Relaxed surfaces of MgMo2O5 (Cmcm)

Miller indices refer to the conventional cell with roughly a = 3.9 Å, b = 10.4 Å, c = 10.5 Å. A slab's termination, or an adsorbate's site, needn't be the most stable one. Unless it was free, the lattice is the bulk crystal's, which may come from another functional.

A (110) slab with H2O added as an adsorbate (2 H, 16 Mg, 32 Mo and 81 O atoms), relaxed in r2SCAN+U with the first 38 atoms held:
131
Lattice="-10.9077 0 0 -5.4538 -10.3351 0 0 0 27.5145" pbc="T T F"
O -13.762 -9.63 6.186
O -8.308 -9.631 6.186
O -13.761 -5.873 6.185
O -8.307 -5.872 6.185
O -8.967 -2.583 6.514
O -3.514 -2.583 6.514
Mo -9.671 -4.453 6.725
Mo -4.217 -4.453 6.725
Mo -9.671 -0.714 6.726
Mo -4.218 -0.714 6.726
Mg -14.699 -7.751 6.767
Mg -9.244 -7.751 6.766
O -10.626 -9.165 7.015
O -5.172 -9.165 7.013
O -10.623 -6.336 7.024
O -5.17 -6.336 7.022
O -11.496 -4.021 7.04
O -6.042 -4.021 7.043
O -11.495 -1.148 7.046
O -6.042 -1.147 7.045
Mo -12.371 -9.647 7.573
Mo -6.918 -9.647 7.572
Mo -12.371 -5.855 7.573
Mo -6.918 -5.855 7.573
Mg -7.299 -2.583 7.836
Mg -1.845 -2.585 7.837
O -13.191 -7.751 8.068
O -7.737 -7.751 8.067
O -8.474 -4.479 8.3
O -3.02 -4.479 8.299
O -8.474 -0.69 8.299
O -3.021 -0.69 8.299
O -12.085 -9.774 9.584
O -6.631 -9.773 9.583
O -12.083 -5.726 9.584
O -6.63 -5.729 9.584
O -7.349 -2.583 9.916
O -1.895 -2.584 9.916
Mg -13.254 -7.755 10.09
Mg -7.812 -7.752 10.085
Mo -8.308 -4.439 10.29
Mo -2.843 -4.443 10.29
Mo -8.303 -0.725 10.291
Mo -2.853 -0.727 10.292
O -14.617 -9.16 10.587
O -9.163 -9.16 10.578
O -9.162 -6.343 10.575
O -3.699 -6.346 10.58
O -10.027 -3.967 10.893
O -4.573 -3.969 10.865
O -10.029 -1.204 10.877
O -4.573 -1.202 10.886
Mo -5.427 -5.865 11.14
Mo -10.885 -9.639 11.167
Mo -5.436 -9.646 11.154
Mo -10.882 -5.866 11.169
Mg -11.391 -2.581 11.434
Mg -5.933 -2.588 11.423
O -11.801 -7.753 11.516
O -6.347 -7.755 11.498
O -12.552 -4.522 11.861
O -7.096 -4.518 11.851
O -1.658 -0.651 11.872
O -7.102 -0.636 11.86
O -5.26 -5.795 13.131
O -10.708 -9.693 13.165
O -5.276 -9.717 13.155
O -10.713 -5.81 13.163
O -11.465 -2.574 13.52
O -6.016 -2.576 13.499
Mg -11.864 -7.753 13.599
Mg -6.451 -7.756 13.562
Mo -6.937 -4.466 13.842
Mo -12.371 -4.474 13.854
Mo -6.935 -0.694 13.855
Mo -1.493 -0.694 13.871
O -13.253 -9.136 14.132
O -7.809 -9.134 14.131
O -13.229 -6.367 14.138
O -7.793 -6.362 14.089
O -8.65 -3.991 14.45
O -3.198 -3.989 14.406
O -8.666 -1.183 14.434
O -3.202 -1.179 14.488
Mo -14.975 -9.622 14.71
Mo -4.056 -5.883 14.68
Mo -9.52 -9.609 14.769
Mo -9.491 -5.896 14.762
Mg -10.002 -2.602 14.925
Mg -4.567 -2.605 14.925
O -5.009 -7.755 15.042
O -10.463 -7.749 15.128
O -11.186 -4.596 15.431
O -5.717 -4.583 15.398
O -5.752 -0.535 15.425
O -0.333 -0.511 15.487
O -14.795 -9.691 16.704
O -3.905 -5.879 16.683
O -9.316 -5.824 16.718
O -9.365 -9.604 16.766
O -4.671 -2.611 16.931
O -10.1 -2.585 16.959
Mg -5.043 -7.671 17.063
Mg -10.483 -7.748 17.199
Mo -5.515 -4.557 17.415
Mo -10.911 -4.511 17.428
Mo -5.475 -0.724 17.438
Mo -10.897 -0.727 17.476
O -6.42 -6.336 17.729
O -12.671 -4.013 17.938
O -7.243 -1.179 17.94
O -11.784 -9.195 18.008
O -11.789 -6.327 17.971
O -7.268 -4.06 18.031
O -6.13 -9.065 18.17
Mg -3.179 -2.625 18.25
O -1.719 -1.192 18.158
Mo -13.594 -9.613 18.262
Mo -13.626 -5.887 18.261
Mg -8.579 -2.6 18.256
Mo -8.193 -9.738 18.398
O -14.342 -7.754 18.479
Mo -8.197 -5.877 18.522
O -8.817 -7.639 18.57
O -4.096 -4.488 18.787
O -9.566 -4.49 18.89
O -4.168 -0.814 18.853
O -9.531 -0.69 18.858
H -5.757 -8.829 19.032
O -7.432 -5.859 20.287
H -8.092 -5.834 20.991

A (110) slab with H2O added as an adsorbate (2 H, 16 Mg, 32 Mo and 81 O atoms), relaxed in r2SCAN+U with the first 38 atoms held:
131
Lattice="-10.9077 0 0 -5.4538 -10.3351 0 0 0 27.5145" pbc="T T F"
O -13.762 -9.63 6.186
O -8.308 -9.631 6.186
O -13.761 -5.873 6.185
O -8.307 -5.872 6.185
O -8.967 -2.583 6.514
O -3.514 -2.583 6.514
Mo -9.671 -4.453 6.725
Mo -4.217 -4.453 6.725
Mo -9.671 -0.714 6.726
Mo -4.218 -0.714 6.726
Mg -14.699 -7.751 6.767
Mg -9.244 -7.751 6.766
O -10.626 -9.165 7.015
O -5.172 -9.165 7.013
O -10.623 -6.336 7.024
O -5.17 -6.336 7.022
O -11.496 -4.021 7.04
O -6.042 -4.021 7.043
O -11.495 -1.148 7.046
O -6.042 -1.147 7.045
Mo -12.371 -9.647 7.573
Mo -6.918 -9.647 7.572
Mo -12.371 -5.855 7.573
Mo -6.918 -5.855 7.573
Mg -7.299 -2.583 7.836
Mg -1.845 -2.585 7.837
O -13.191 -7.751 8.068
O -7.737 -7.751 8.067
O -8.474 -4.479 8.3
O -3.02 -4.479 8.299
O -8.474 -0.69 8.299
O -3.021 -0.69 8.299
O -12.085 -9.774 9.584
O -6.631 -9.773 9.583
O -12.083 -5.726 9.584
O -6.63 -5.729 9.584
O -7.349 -2.583 9.916
O -1.895 -2.584 9.916
Mg -13.262 -7.751 10.087
Mg -7.804 -7.75 10.088
Mo -8.301 -4.443 10.291
Mo -2.853 -4.441 10.29
Mo -8.305 -0.726 10.291
Mo -2.849 -0.725 10.291
O -14.615 -9.159 10.579
O -9.161 -9.158 10.579
O -9.158 -6.345 10.581
O -3.707 -6.344 10.578
O -10.027 -3.968 10.875
O -4.574 -3.967 10.884
O -10.029 -1.2 10.88
O -4.573 -1.202 10.879
Mo -10.886 -9.641 11.153
Mo -5.432 -9.638 11.157
Mo -10.884 -5.864 11.152
Mo -5.43 -5.865 11.165
Mg -11.388 -2.585 11.425
Mg -5.935 -2.585 11.429
O -11.802 -7.753 11.503
O -6.348 -7.752 11.511
O -12.556 -4.522 11.858
O -7.101 -4.527 11.862
O -7.104 -0.643 11.863
O -1.648 -0.635 11.863
O -10.715 -9.705 13.149
O -10.719 -5.804 13.147
O -5.255 -9.692 13.155
O -5.258 -5.808 13.161
O -11.47 -2.58 13.502
O -6.012 -2.586 13.508
Mg -11.89 -7.75 13.577
Mg -6.418 -7.748 13.591
Mo -12.394 -4.468 13.849
Mo -6.927 -4.475 13.858
Mo -6.934 -0.701 13.859
Mo -1.474 -0.694 13.857
O -13.24 -9.138 14.143
O -7.786 -9.134 14.14
O -13.252 -6.365 14.105
O -7.789 -6.37 14.13
O -8.657 -3.993 14.425
O -8.657 -1.18 14.443
O -3.198 -1.179 14.436
O -3.201 -3.989 14.453
Mo -14.966 -9.611 14.73
Mo -9.513 -9.613 14.714
Mo -9.513 -5.894 14.71
Mo -4.05 -5.896 14.754
Mg -10.014 -2.591 14.926
Mg -4.557 -2.582 14.928
O -10.466 -7.756 15.076
O -5.01 -7.756 15.111
O -11.189 -4.588 15.419
O -5.742 -4.613 15.436
O -11.184 -0.556 15.432
O -5.732 -0.57 15.432
O -14.797 -9.642 16.729
O -9.36 -9.647 16.711
O -9.345 -5.854 16.698
O -3.873 -5.851 16.728
O -10.099 -2.588 16.947
O -4.629 -2.594 16.95
Mg -10.549 -7.758 17.144
Mg -5.05 -7.744 17.186
Mo -10.942 -4.503 17.421
Mo -5.454 -4.489 17.44
Mo -10.903 -0.689 17.44
Mo -5.454 -0.695 17.443
O -11.812 -6.332 17.841
O -11.783 -9.199 17.994
O -6.329 -9.188 17.976
O -6.329 -6.321 17.979
O -7.214 -4.011 17.979
O -7.202 -1.179 17.995
O -1.75 -1.171 17.97
O -12.633 -4.007 18.144
Mg -8.589 -2.595 18.229
Mg -3.123 -2.581 18.248
Mo -13.607 -9.626 18.305
Mo -8.154 -9.618 18.274
Mo -8.16 -5.893 18.269
Mo -13.641 -5.875 18.42
O -14.321 -7.755 18.538
O -8.878 -7.755 18.499
O -9.553 -4.508 18.831
O -9.517 -0.718 18.835
O -4.06 -0.708 18.828
O -4.093 -4.456 18.869
H -11.671 -6.18 20.028
O -12.544 -5.941 20.387
H -12.432 -5.051 20.742

A (110) slab (16 Mg, 32 Mo and 80 O atoms), relaxed in r2SCAN+U with the first 38 atoms held:
128
Lattice="-10.9077 0 0 -5.4538 -10.3351 0 0 0 27.5145" pbc="T T F"
O -13.762 -9.63 6.186
O -8.308 -9.631 6.186
O -13.761 -5.873 6.185
O -8.307 -5.872 6.185
O -8.967 -2.583 6.514
O -3.514 -2.583 6.514
Mo -9.671 -4.453 6.725
Mo -4.217 -4.453 6.725
Mo -9.671 -0.714 6.726
Mo -4.218 -0.714 6.726
Mg -14.699 -7.751 6.767
Mg -9.244 -7.751 6.766
O -10.626 -9.165 7.015
O -5.172 -9.165 7.013
O -10.623 -6.336 7.024
O -5.17 -6.336 7.022
O -11.496 -4.021 7.04
O -6.042 -4.021 7.043
O -11.495 -1.148 7.046
O -6.042 -1.147 7.045
Mo -12.371 -9.647 7.573
Mo -6.918 -9.647 7.572
Mo -12.371 -5.855 7.573
Mo -6.918 -5.855 7.573
Mg -7.299 -2.583 7.836
Mg -1.845 -2.585 7.837
O -13.191 -7.751 8.068
O -7.737 -7.751 8.067
O -8.474 -4.479 8.3
O -3.02 -4.479 8.299
O -8.474 -0.69 8.299
O -3.021 -0.69 8.299
O -12.085 -9.774 9.584
O -6.631 -9.773 9.583
O -12.083 -5.726 9.584
O -6.63 -5.729 9.584
O -7.349 -2.583 9.916
O -1.895 -2.584 9.916
Mg -13.261 -7.752 10.088
Mg -7.806 -7.751 10.087
Mo -8.303 -4.441 10.292
Mo -2.849 -4.441 10.292
Mo -8.303 -0.725 10.292
Mo -2.849 -0.725 10.291
O -14.614 -9.158 10.579
O -9.16 -9.158 10.579
O -9.159 -6.344 10.581
O -3.705 -6.344 10.581
O -10.027 -3.967 10.88
O -4.574 -3.968 10.878
O -10.027 -1.201 10.88
O -4.573 -1.201 10.881
Mo -10.885 -9.639 11.155
Mo -5.432 -9.639 11.155
Mo -10.885 -5.864 11.155
Mo -5.431 -5.865 11.155
Mg -11.388 -2.584 11.429
Mg -5.934 -2.584 11.429
O -11.802 -7.752 11.506
O -6.348 -7.752 11.506
O -12.555 -4.526 11.862
O -7.1 -4.526 11.862
O -7.101 -0.641 11.862
O -1.647 -0.641 11.862
O -10.713 -9.693 13.152
O -5.259 -9.694 13.151
O -10.713 -5.811 13.151
O -5.258 -5.809 13.152
O -11.466 -2.583 13.507
O -6.012 -2.584 13.508
Mg -11.879 -7.751 13.585
Mg -6.425 -7.751 13.585
Mo -12.383 -4.471 13.859
Mo -6.929 -4.471 13.858
Mo -6.929 -0.696 13.858
Mo -1.475 -0.695 13.858
O -13.241 -9.134 14.133
O -7.787 -9.134 14.133
O -13.239 -6.368 14.135
O -7.786 -6.368 14.135
O -8.655 -3.991 14.432
O -3.201 -3.992 14.433
O -8.654 -1.177 14.436
O -3.2 -1.177 14.435
Mo -14.965 -9.609 14.723
Mo -9.511 -9.609 14.723
Mo -9.511 -5.894 14.722
Mo -4.057 -5.895 14.723
Mg -10.007 -2.584 14.926
Mg -4.553 -2.584 14.925
O -10.464 -7.752 15.098
O -5.011 -7.752 15.098
O -11.183 -4.607 15.428
O -5.73 -4.609 15.43
O -11.184 -0.559 15.43
O -5.73 -0.559 15.429
O -14.793 -9.643 16.715
O -9.339 -9.647 16.715
O -9.34 -5.855 16.714
O -3.889 -5.861 16.716
O -10.078 -2.583 16.945
O -4.625 -2.584 16.944
Mg -10.517 -7.751 17.178
Mg -5.061 -7.75 17.179
Mo -10.897 -4.479 17.44
Mo -5.445 -4.48 17.44
Mo -10.898 -0.687 17.441
Mo -5.444 -0.688 17.44
O -11.773 -9.188 17.968
O -6.32 -9.186 17.967
O -11.773 -6.313 17.971
O -6.32 -6.313 17.974
O -12.646 -3.999 17.987
O -7.192 -3.998 17.99
O -7.19 -1.169 17.998
O -1.735 -1.169 18.001
Mg -8.571 -2.583 18.246
Mg -3.117 -2.584 18.244
Mo -13.598 -9.62 18.29
Mo -8.145 -9.621 18.29
Mo -13.598 -5.881 18.289
Mo -8.145 -5.881 18.29
O -14.301 -7.751 18.504
O -8.849 -7.751 18.499
O -9.508 -4.46 18.828
O -4.054 -4.462 18.827
O -9.508 -0.704 18.828
O -4.054 -0.705 18.828
